Relaxed point defects in HgMg9Al4Se16 (C2)

Each is one defect in a periodic cell, named by the atoms that it adds and removes. Nearby atoms may have rearranged, and its site needn't be the most stable one. Unless it was free, the lattice is the bulk crystal's, which may come from another functional.

Al in place of one Se atom (Al9Hg2Mg18Se31, charge -2, atomic moments summing to 0.4 μB), relaxed in r2SCAN:
60
Lattice="-8.1407 0 -8.3565 -8.5398 0 8.3531 -4.1701 11.2638 -0.0009" pbc="T T T"
Mg -10.236 5.556 -6.186
Se -12.391 6.918 -6.104
Se -8.201 1.481 -6.02
Se -14.571 10.081 -4.508
Se -6.228 4.085 -4.251
Mg -8.285 8.501 -4.3
Mg -12.447 8.72 -4.196
Se -10.292 10.096 -4.177
Mg -12.461 2.532 -4.103
Al -8.236 2.725 -4.057
Se -10.296 4.038 -4.037
Se -8.272 6.943 -2.252
Se -8.185 1.275 -2.163
Se -16.542 6.915 -2.243
Mg -6.262 5.494 -2.118
Mg -14.492 5.557 -2.065
Se -12.497 7.132 -2.087
Al -10.302 11.159 -2.061
Se -4.145 1.347 -1.956
Mg -10.411 5.693 -2.044
Se -12.607 1.279 -1.885
Al -18.618 10.813 -1.764
Al -5.751 10.961 -0.616
Hg -16.91 9.326 -0.506
Hg -7.358 8.855 -0.179
Se -10.095 9.938 -0.087
Al -4.216 2.688 0.041
Se -10.538 4.029 -0.016
Se -2.215 4.08 0.008
Mg -4.657 8.129 0.034
Mg -8.38 2.509 0.059
Mg -16.682 2.646 0.072
Al -12.523 2.62 0.051
Se -14.469 4.092 0.099
Se -6.225 4.063 0.057
Mg -12.269 8.625 0.074
Se -14.218 10.203 0.065
Se -20.111 10.298 0.077
Al -2.133 0.208 1.865
Se -16.838 7.121 1.881
Se -12.521 1.202 1.974
Se -4.299 1.368 2.001
Se -8.48 7.002 1.962
Mg -10.495 5.555 2.115
Mg -14.732 5.773 2.079
Al -14.56 11.213 2.113
Mg -6.424 5.607 2.168
Se -12.532 7.063 2.156
Se -8.393 1.333 2.32
Mg -12.652 2.552 4.141
Mg -8.452 8.494 4.069
Se -10.507 4.04 4.22
Se -6.444 4.033 4.189
Mg -12.647 8.622 4.236
Se -14.764 10.046 4.168
Al -8.485 2.703 4.252
Se -10.53 10 4.358
Se -8.422 1.395 6.203
Se -12.706 6.91 6.202
Mg -10.516 5.626 6.278

Al in place of one Hg atom (Al9HgMg18Se32, charge +1), loosely relaxed in r2SCAN:
60
Lattice="-8.1407 0 -8.3565 -8.5398 0 8.3531 -4.1701 11.2638 -0.0009" pbc="T T T"
Mg -10.289 5.568 -6.302
Al -14.421 11.259 -6.263
Se -8.197 1.303 -6.151
Se -12.321 7.063 -6.216
Mg -12.398 2.587 -4.193
Al -8.237 2.663 -4.19
Se -10.224 4.081 -4.169
Se -6.254 4.089 -4.246
Mg -8.259 8.625 -4.162
Mg -12.411 8.694 -4.182
Se -14.522 10.111 -4.206
Se -10.3 10.11 -4.152
Se -8.281 1.327 -2.215
Se -12.508 7.058 -2.154
Al -6.236 0.001 -2.097
Mg -14.535 5.552 -2.088
Mg -6.198 5.566 -2.092
Mg -10.377 5.67 -2.106
Se -8.253 7.037 -2.128
Al -18.637 11.234 -2.113
Se -12.446 1.304 -1.964
Se -4.165 1.287 -1.971
Se -16.58 7.137 -1.963
Se -2.175 4.059 -0.057
Mg -16.683 2.589 -0.003
Mg -8.336 2.625 -0.007
Al -4.172 2.635 -0.004
Al -12.505 2.665 -0.002
Se -14.507 4.072 0.038
Se -10.527 4.085 -0.044
Se -6.147 4.071 0.048
Mg -12.528 8.517 -0.024
Mg -4.147 8.525 0.016
Al -16.68 8.606 -0.009
Hg -8.345 8.814 -0.007
Se -18.646 9.959 -0.043
Se -14.709 9.953 0.037
Se -10.596 10.178 0.005
Se -6.089 10.173 -0.009
Se -16.776 7.148 1.946
Se -12.572 1.303 1.957
Se -4.181 1.283 1.959
Mg -10.472 5.555 2.111
Mg -14.631 5.691 2.064
Mg -6.303 5.659 2.103
Se -8.423 7.032 2.125
Se -12.515 7.073 2.13
Al -14.712 11.246 2.1
Se -8.469 1.268 2.175
Se -6.466 4.036 4.142
Se -14.742 10.095 4.144
Mg -12.619 2.597 4.183
Al -8.44 2.591 4.183
Mg -8.42 8.62 4.161
Mg -12.607 8.694 4.172
Se -10.473 10.094 4.191
Se -10.408 4.047 4.255
Se -8.405 1.244 6.171
Se -12.693 7.077 6.217
Mg -10.584 5.68 6.28

Al in place of one Mg atom (Al17Hg4Mg35Se64, charge +1), relaxed in r2SCAN:
120
Lattice="-4.3696 -11.2638 8.3539 4.3696 -11.2638 -8.3539 16.6805 0 0.0034" pbc="T T T"
Se 8.525 -9.984 -6.388
Al 10.592 -11.278 -6.256
Al 19.016 -11.285 -6.265
Se 16.926 -10.043 -6.345
Se 12.636 -9.954 -6.134
Se 4.35 -9.947 -6.13
Mg 8.448 -14.017 -4.199
Mg 16.771 -14.016 -4.156
Al 4.27 -13.933 -4.178
Mg 12.609 -13.845 -4.176
Se 2.287 -12.592 -4.224
Se 10.45 -12.452 -4.213
Mg 8.448 -8.687 -4.184
Mg 16.773 -8.689 -4.169
Al 4.271 -8.572 -4.179
Al 12.609 -8.6 -4.177
Se 6.281 -7.202 -4.214
Se 14.615 -7.209 -4.215
Se 6.253 -12.592 -4.13
Se 14.769 -12.451 -4.141
Se 2.26 -7.203 -4.142
Se 10.605 -7.206 -4.138
Se 4.171 -15.407 -2.228
Se 12.584 -9.954 -2.219
Se 4.191 -9.946 -2.227
Mg 2.112 -16.989 -2.119
Mg 10.493 -16.991 -2.07
Mg 6.32 -16.873 -2.112
Mg 14.63 -16.886 -2.083
Se 8.428 -15.51 -2.089
Se 12.524 -15.466 -2.127
Se 16.763 -15.514 -2.066
Al 6.207 -11.282 -2.086
Al 14.627 -11.278 -2.097
Mg 6.317 -5.697 -2.082
Mg 14.651 -5.705 -2.086
Mg 2.134 -5.597 -2.096
Mg 10.469 -5.603 -2.091
Se 4.257 -4.242 -2.103
Se 8.358 -4.196 -2.14
Se 12.597 -4.243 -2.093
Se 16.697 -4.199 -2.092
Se 8.298 -10.043 -2.008
Se 16.695 -9.985 -1.965
Se 6.14 -18.455 -0.058
Se 10.306 -7.237 -0.068
Mg 0.021 -19.919 -0.008
Al 4.17 -19.9 -0.006
Mg 8.338 -19.933 0.001
Al 12.524 -19.938 0.021
Se 14.495 -18.495 -0.027
Se 2.208 -18.446 0.032
Mg 4.141 -13.952 0.009
Mg 12.501 -13.99 0.007
Hg 8.357 -13.716 0.019
Hg 16.657 -13.705 0.036
Se 6.103 -12.359 0.003
Se 2.206 -12.33 -0.027
Se 10.567 -12.332 -0.023
Se 14.437 -12.335 0.012
Mg 4.151 -8.656 0.007
Al 8.325 -8.674 -0.02
Mg 12.512 -8.671 0.001
Al -0.001 -8.637 0.004
Se 1.961 -7.183 -0.032
Se 6.355 -7.23 0.03
Mg 0.03 -2.688 -0.009
Mg 8.349 -2.726 -0.003
Hg 12.494 -2.451 -0.02
Hg 4.194 -2.443 -0.037
Se 1.965 -1.067 0.027
Se 6.413 -1.07 -0.012
Se 10.284 -1.069 0.026
Se 14.749 -1.094 -0.001
Se 10.545 -18.501 0.071
Se 14.71 -7.192 0.059
Se -0.025 -10.002 1.956
Se 8.318 -10.008 1.956
Mg 6.201 -16.967 2.087
Mg 14.534 -16.961 2.085
Mg 2.036 -16.859 2.093
Mg 10.382 -16.867 2.095
Se -0.087 -15.505 2.099
Se 4.154 -15.462 2.095
Se 8.255 -15.507 2.094
Se 12.492 -15.46 2.144
Al 2.05 -11.274 2.095
Al 10.398 -11.276 2.094
Mg 2.059 -5.725 2.117
Mg 10.359 -5.727 2.074
Mg 6.22 -5.623 2.087
Mg 14.53 -5.61 2.114
Se 4.088 -4.25 2.065
Se 8.326 -4.202 2.131
Se 12.423 -4.245 2.089
Se 12.448 -9.953 2.216
Se 4.092 -9.946 2.212
Se -0.001 -4.145 2.226
Se 1.947 -12.445 4.131
Se 10.285 -12.443 4.137
Se 6.078 -7.218 4.141
Se 14.432 -7.225 4.133
Mg -0.1 -13.95 4.175
Mg 8.24 -13.953 4.177
Mg 4.072 -13.846 4.166
Mg 12.408 -13.846 4.192
Se -2.147 -12.444 4.221
Se 6.194 -12.441 4.219
Mg -0.1 -8.74 4.176
Mg 8.241 -8.723 4.179
Al 4.075 -8.607 4.18
Al 12.404 -8.607 4.175
Se 2.048 -7.225 4.224
Se 10.402 -7.216 4.216
Se 4.033 -9.951 6.14
Se 12.391 -9.946 6.144
Al -2.249 -11.275 6.259
Al 6.082 -11.277 6.263
Se -0.175 -10.001 6.396
Se 8.162 -10.01 6.4

Mg in place of one Al atom (Al15Hg4Mg37Se64, charge -1), relaxed in r2SCAN:
120
Lattice="-4.3696 -11.2638 8.3539 4.3696 -11.2638 -8.3539 16.6805 0 0.0034" pbc="T T T"
Se 8.524 -9.985 -6.385
Se 16.865 -9.994 -6.416
Al 10.584 -11.269 -6.258
Al 18.966 -11.265 -6.333
Se 4.306 -10.025 -6.276
Se 12.637 -9.952 -6.134
Se 18.821 -12.433 -4.273
Mg 8.424 -13.945 -4.163
Mg 16.792 -13.943 -4.19
Mg 4.268 -13.81 -4.176
Mg 12.609 -13.841 -4.175
Se 10.483 -12.447 -4.219
Mg 8.432 -8.697 -4.154
Mg 16.785 -8.697 -4.197
Mg 4.269 -8.624 -4.178
Al 12.607 -8.595 -4.176
Se 6.404 -7.154 -4.206
Se 14.607 -7.222 -4.217
Se 6.395 -12.433 -4.077
Se 14.733 -12.444 -4.133
Se 10.608 -7.221 -4.134
Se 18.813 -7.155 -4.147
Se 12.578 -9.951 -2.218
Mg 2.138 -16.964 -2.085
Mg 10.484 -16.973 -2.082
Mg 6.29 -16.852 -2.083
Mg 14.641 -16.856 -2.09
Se 4.175 -15.451 -2.137
Se 8.432 -15.516 -2.092
Se 12.519 -15.459 -2.135
Se 16.764 -15.494 -2.106
Al 14.63 -11.268 -2.093
Se 4.232 -10.024 -2.079
Mg 6.344 -5.71 -2.113
Mg 14.654 -5.708 -2.096
Mg 2.096 -5.614 -2.13
Mg 10.455 -5.605 -2.103
Se 4.255 -4.273 -2.105
Se 12.583 -4.263 -2.112
Se 8.367 -4.166 -2.106
Se 16.676 -4.179 -2.115
Al 6.251 -11.265 -2.018
Se 16.69 -9.984 -1.966
Se 8.354 -9.996 -1.935
Se 14.475 -18.45 -0.053
Se 14.7 -1.12 -0.076
Al 4.153 -19.893 0.007
Mg 8.333 -19.922 0.013
Al 12.507 -19.887 0.002
Mg 16.661 -19.935 -0.009
Se 2.184 -18.458 0.042
Se 6.143 -18.467 -0.042
Mg 4.176 -13.973 -0.002
Mg 12.506 -13.97 -0.01
Hg -0.004 -13.744 0.037
Hg 8.359 -13.736 0.017
Se 2.209 -12.354 0.002
Se 10.57 -12.331 -0.016
Se 14.455 -12.344 0.009
Mg 4.184 -8.671 0.012
Mg 12.512 -8.66 -0.01
Al 0.011 -8.629 -0.007
Al 8.339 -8.623 0
Se 1.98 -7.194 -0.041
Se 10.327 -7.2 -0.049
Se 14.701 -7.203 0.046
Mg 8.341 -2.708 0.014
Mg 16.672 -2.71 0.007
Hg 4.171 -2.485 -0.044
Hg 12.488 -2.472 -0.018
Se 1.959 -1.093 0
Se 6.391 -1.082 -0.005
Se 10.276 -1.068 0.02
Se 10.52 -18.463 0.052
Se 6.148 -12.384 0.079
Se 6.371 -7.186 0.056
Se -0.017 -9.981 1.963
Se 8.335 -9.97 1.972
Mg 6.192 -16.971 2.099
Mg 14.502 -16.971 2.116
Mg 2.068 -16.875 2.129
Mg 10.391 -16.868 2.107
Se -0.09 -15.534 2.101
Se 8.262 -15.526 2.114
Se 4.171 -15.441 2.119
Se 12.478 -15.428 2.11
Al 2.049 -11.277 2.103
Al 10.396 -11.265 2.091
Mg 2.029 -5.7 2.085
Mg 10.365 -5.709 2.086
Mg 6.207 -5.594 2.094
Mg 14.556 -5.588 2.087
Se 12.416 -4.251 2.095
Se -0.009 -4.188 2.138
Se 4.084 -4.232 2.108
Se 8.328 -4.196 2.139
Se 4.088 -9.941 2.24
Se 12.443 -9.936 2.207
Se 1.939 -12.453 4.143
Se 10.279 -12.437 4.129
Se 6.072 -7.205 4.139
Se 14.423 -7.198 4.13
Mg -0.102 -13.981 4.176
Mg 8.237 -13.958 4.178
Mg 4.074 -13.847 4.179
Mg 12.403 -13.846 4.181
Se -2.142 -12.452 4.211
Se 6.197 -12.436 4.228
Mg -0.101 -8.702 4.178
Mg 8.239 -8.691 4.178
Al 4.059 -8.589 4.188
Al 12.417 -8.59 4.169
Se 2.053 -7.197 4.228
Se 10.406 -7.204 4.219
Se 4.034 -9.934 6.15
Se 12.391 -9.941 6.118
Al -2.252 -11.28 6.253
Al 6.079 -11.265 6.267
Se -0.188 -9.982 6.391
Se 8.141 -9.97 6.383
